Relaxed surfaces of YIn2LiNa2S6 (C2/m)

Miller indices refer to the conventional cell with roughly a = 6.7 Å, b = 11.6 Å, c = 6.9 Å, beta = 108.8°. A slab's termination, or an adsorbate's site, needn't be the most stable one. Unless it was free, the lattice is the bulk crystal's, which may come from another functional.

A (131) slab (8 In, 4 Li, 8 Na, 24 S and 4 Y atoms), relaxed in r2SCAN:
48
Lattice="8.8062 0 0 -3.6339 10.3043 0 0 0 23.8124" pbc="T T F"
S 0.634 2.931 7.51
S 3.906 9.983 7.639
Na -0.558 5.541 7.656
S 2.149 6.378 7.71
Na 1.154 9.056 7.688
S 3.775 1.408 7.825
S 5.428 4.721 7.81
S -1.613 8.366 7.815
Y 4.603 7.39 7.918
In 1.156 0.521 8.011
Li 6.313 1.957 8
In 2.92 3.913 8.004
Li 1.971 6.522 10.317
Na 0.259 3.098 10.388
Y 3.819 1.342 10.541
In 5.538 4.783 10.465
S -0.8 5.731 10.498
S 4.738 7.297 10.534
In -1.525 8.233 10.498
Na 3.704 9.954 10.488
S 1.25 0.417 10.579
S 6.365 2.313 10.591
S 3.001 3.991 10.564
S 0.991 9.015 10.628
S 0.096 3.034 13.249
S 5.539 4.712 13.221
S 1.848 6.607 13.233
S -1.527 8.314 13.184
S 3.898 1.293 13.314
In 6.366 2.242 13.348
Y -0.722 5.683 13.272
Na 4.566 7.375 13.324
In 0.989 9.096 13.314
S 3.532 10.032 13.279
Na 2.839 3.927 13.424
Li 1.126 0.503 13.495
In 0.177 3.112 15.808
Li 5.591 5.068 15.812
In 1.942 6.503 15.801
Y 3.667 9.939 15.894
S 6.476 2.304 16.002
S -0.677 5.617 15.987
S 1.076 8.963 15.997
S 0.948 0.647 16.102
Na -1.69 8.273 16.125
Na 3.656 1.483 16.157
S 4.363 7.346 16.173
S 2.463 4.094 16.302

A (10-1) slab (8 In, 4 Li, 8 Na, 24 S and 4 Y atoms), relaxed in r2SCAN:
48
Lattice="7.9323 0 0 0 11.596 0 0 0 23.7206" pbc="T T F"
S 6.19 3.775 7.466
S 6.19 7.821 7.466
Na 3.984 1.991 7.621
Na 3.984 9.605 7.621
S 1.586 0 7.663
S 5.991 0 7.883
S 1.897 3.843 7.873
Y 7.897 5.798 7.911
S 1.897 7.753 7.873
In 7.732 1.883 8.01
Li 3.506 5.798 8.044
In 7.732 9.713 8.01
Li 5.677 0 10.442
Na 5.833 3.855 10.364
Na 5.833 7.741 10.364
Y 1.872 0 10.463
S 0.008 1.983 10.532
In 1.904 3.853 10.482
S 3.73 5.798 10.488
In 1.904 7.743 10.482
S 0.008 9.612 10.532
S 3.772 1.946 10.587
S 0.049 5.798 10.563
S 3.772 9.65 10.587
S 1.906 3.852 13.133
S 1.906 7.744 13.133
S 1.947 0 13.233
S 5.629 0 13.157
In 3.774 1.945 13.239
S 5.67 3.814 13.189
S 5.67 7.781 13.189
In 3.774 9.651 13.239
Li 0 5.798 13.278
Y 3.805 5.798 13.257
Na 7.777 1.943 13.357
Na 7.777 9.653 13.357
Li 2.171 0 15.677
In 5.878 3.915 15.711
In 5.878 7.681 15.711
Y 5.713 0 15.809
S 3.781 1.955 15.848
S 7.619 5.798 15.838
S 3.781 9.641 15.848
Na 1.694 3.807 16.1
S 4.091 5.798 16.058
Na 1.694 7.789 16.1
S 7.42 2.023 16.255
S 7.42 9.573 16.255

A (11-1) slab (6 In, 3 Li, 6 Na, 18 S and 3 Y atoms), relaxed in r2SCAN:
36
Lattice="6.6822 0 0 -2.2466 7.6075 0 0 0 30.1918" pbc="T T F"
S -0.189 1.763 7.596
Na 0.716 4.297 8.344
In 1.693 0.846 8.762
S 1.344 6.952 8.865
S 2.874 3.02 9.53
Y 5.071 1.415 9.855
Li 4.157 5.145 10.63
S 0.499 0.069 10.9
S -0.486 3.721 11.071
Na 0.609 6.307 11.649
In 1.764 2.551 11.855
S 3.876 1.23 12.579
S 2.881 4.802 12.655
In 5.071 3.425 13.45
Na 3.912 7.313 13.465
S 0.628 2.14 14.15
S -0.563 5.749 14.352
Li 2.851 0.653 15.096
Y 1.728 4.457 15.096
S 4.019 3.165 15.84
S 2.828 6.774 16.041
Na -0.456 1.6 16.727
In -1.615 5.489 16.742
S 0.575 4.112 17.537
S 1.826 0.077 17.613
In 1.692 6.363 18.337
Na 2.847 2.607 18.542
S 3.942 5.193 19.12
S 5.204 1.237 19.292
Li -0.701 3.769 19.562
Y -1.615 7.499 20.337
S 0.582 5.894 20.662
S 2.112 1.962 21.327
In 4.009 0.46 21.43
Na 2.74 4.617 21.848
S 3.645 7.151 22.595

A (110) slab (8 In, 4 Li, 8 Na, 24 S and 4 Y atoms), relaxed in r2SCAN:
48
Lattice="6.8566 0 0 -2.0586 13.2048 0 0 0 26.3942" pbc="T T F"
S 4.119 9.513 7.936
S 4.866 2.758 8.068
Li 3.506 0.585 8.159
S 1.19 0.516 8.809
S 0.071 6.954 8.77
In 5.721 4.865 9.013
In 4.812 11.553 8.983
Na 1.582 9.693 9.204
Na 2.443 3.358 9.431
S 2.581 12.396 9.812
Y 4.903 8.134 10.119
S 3.678 5.704 10.178
Y 5.92 1.531 10.257
S 0.144 3.882 11.03
S -0.864 10.509 11.013
Na 1.33 6.441 11.325
Na 0.367 13.028 11.38
S 3.704 2.387 11.824
S 2.693 9.021 11.827
In 4.775 4.738 12.418
In 3.813 11.261 12.466
S -0.015 0.443 12.66
S -0.988 7.141 12.657
Li 0.286 9.453 13.142
Li 1.424 3.193 13.252
S 2.698 5.505 13.737
S 1.725 12.203 13.735
In 4.753 1.385 13.928
In 3.792 7.908 13.976
S 5.874 3.625 14.567
S 4.863 10.259 14.57
Na -0.715 12.823 15.014
Na 0.38 6.205 15.069
S 2.574 2.136 15.381
S 1.566 8.764 15.364
Y 2.646 11.115 16.137
S 4.889 6.942 16.216
Y 3.664 4.512 16.276
S 5.986 0.25 16.582
Na -0.733 9.288 16.963
Na 0.128 2.953 17.19
In 3.755 1.093 17.411
In 2.846 7.781 17.381
S 1.639 5.692 17.624
S 0.52 12.13 17.585
Li -1.796 12.061 18.235
S 3.7 9.888 18.326
S 4.447 3.133 18.458

A (001) slab (8 In, 4 Li, 8 Na, 24 S and 4 Y atoms), relaxed in r2SCAN:
48
Lattice="6.6822 0 0 0.0766 11.5293 0 0 0 28.3383" pbc="T T F"
Na 2.901 2.77 7.935
Na 6.191 8.678 7.938
Li 2.874 6.666 8.576
S 1.736 4.78 9.338
S 1.754 0.947 9.446
S 5.142 2.735 9.395
S 5.073 6.717 9.364
S 1.76 8.517 9.371
S 5.021 10.488 9.462
In 3.958 0.916 10.869
In 0.619 2.771 10.88
Y 4.019 4.683 10.914
In 0.674 6.663 10.912
In 4.046 8.612 10.942
Y 0.658 10.54 10.92
S 6.331 4.729 12.339
S 2.84 2.759 12.408
S 2.865 6.746 12.402
S 6.271 8.492 12.422
S 2.939 10.448 12.428
S 6.107 0.976 12.457
Li 1.862 8.684 14.05
Na 1.742 0.859 14.165
Na 1.769 4.705 14.171
Na 5.124 6.591 14.167
Na 5.151 10.436 14.174
Li 5.031 2.611 14.288
S 3.954 0.847 15.91
S 0.622 2.803 15.916
S 4.028 4.549 15.936
S 4.053 8.536 15.931
S 0.786 10.319 15.882
S 0.562 6.566 15.999
Y 6.235 0.755 17.418
In 2.847 2.683 17.396
In 6.219 4.632 17.427
Y 2.874 6.612 17.424
In 6.274 8.524 17.458
In 2.935 10.379 17.469
S 1.872 0.807 18.877
S 1.751 8.56 18.943
S 5.139 10.348 18.892
S 5.133 2.778 18.967
S 1.82 4.578 18.974
S 5.157 6.515 19
Li 4.019 4.629 19.763
Na 0.702 2.617 20.4
Na 3.992 8.525 20.403

A (131) slab (12 In, 6 Li, 12 Na, 36 S and 6 Y atoms), relaxed in r2SCAN with the first 24 atoms held:
72
Lattice="8.8062 0 0 -3.6339 10.3043 0 0 0 29.3473" pbc="T T F"
S 5.53 4.721 13.206
S -1.538 8.323 13.185
Li 1.097 0.526 13.29
S 3.849 1.302 13.253
In 6.366 2.245 13.294
Na 2.821 3.961 13.289
Y -0.72 5.678 13.29
Na 4.546 7.396 13.29
In 1.001 9.112 13.286
S 3.517 10.055 13.327
S 0.099 3.034 13.395
S 1.836 6.636 13.374
S 6.365 2.351 15.952
S -0.688 5.634 16.02
S 0.993 9.054 15.973
S 0.933 0.664 16.141
Na 3.643 1.424 16.058
In 0.098 3.14 16.054
S 2.614 4.083 16.095
Li 5.366 4.859 16.057
In 1.828 6.577 16.061
Na -1.716 8.293 16.057
Y 3.549 10.011 16.057
S 4.368 7.366 16.162
S 0.616 2.927 7.531
S 3.903 9.976 7.642
Na -0.562 5.532 7.661
S 2.15 6.372 7.681
Na 1.151 9.055 7.662
S 3.766 1.41 7.796
S 5.437 4.72 7.826
S -1.615 8.367 7.825
Y 4.604 7.383 7.911
In 1.144 0.52 8.007
Li 6.331 1.977 7.974
In 2.917 3.913 7.981
Li 1.936 6.516 10.29
Na 0.264 3.093 10.448
Y 3.823 1.337 10.514
S 2.994 3.989 10.532
In 5.539 4.79 10.49
S -0.779 5.729 10.521
S 4.734 7.301 10.526
In -1.529 8.227 10.512
Na 3.701 9.95 10.522
S 1.247 0.421 10.582
S 6.374 2.313 10.58
S 0.988 9.004 10.609
S 1.841 6.686 18.739
S 3.469 1.396 18.816
S 0.089 3.072 18.767
Y 2.64 4.048 18.834
S 5.216 4.964 18.765
Na -0.872 5.74 18.825
In 4.359 7.463 18.835
S -1.904 8.388 18.821
S 3.609 9.96 18.826
In 0.924 0.595 18.858
Na 6.2 2.292 18.9
Li 0.894 9.174 19.057
In 5.319 4.865 21.34
In 3.546 1.472 21.366
Li 0.132 3.408 21.373
Y -1.775 8.306 21.436
S 1.026 0.665 21.521
S 4.445 7.322 21.522
S 2.697 3.975 21.552
S -1.073 5.713 21.706
Na 1.678 6.634 21.685
S 0.679 9.317 21.667
Na 3.391 10.158 21.686
S 5.847 2.458 21.817
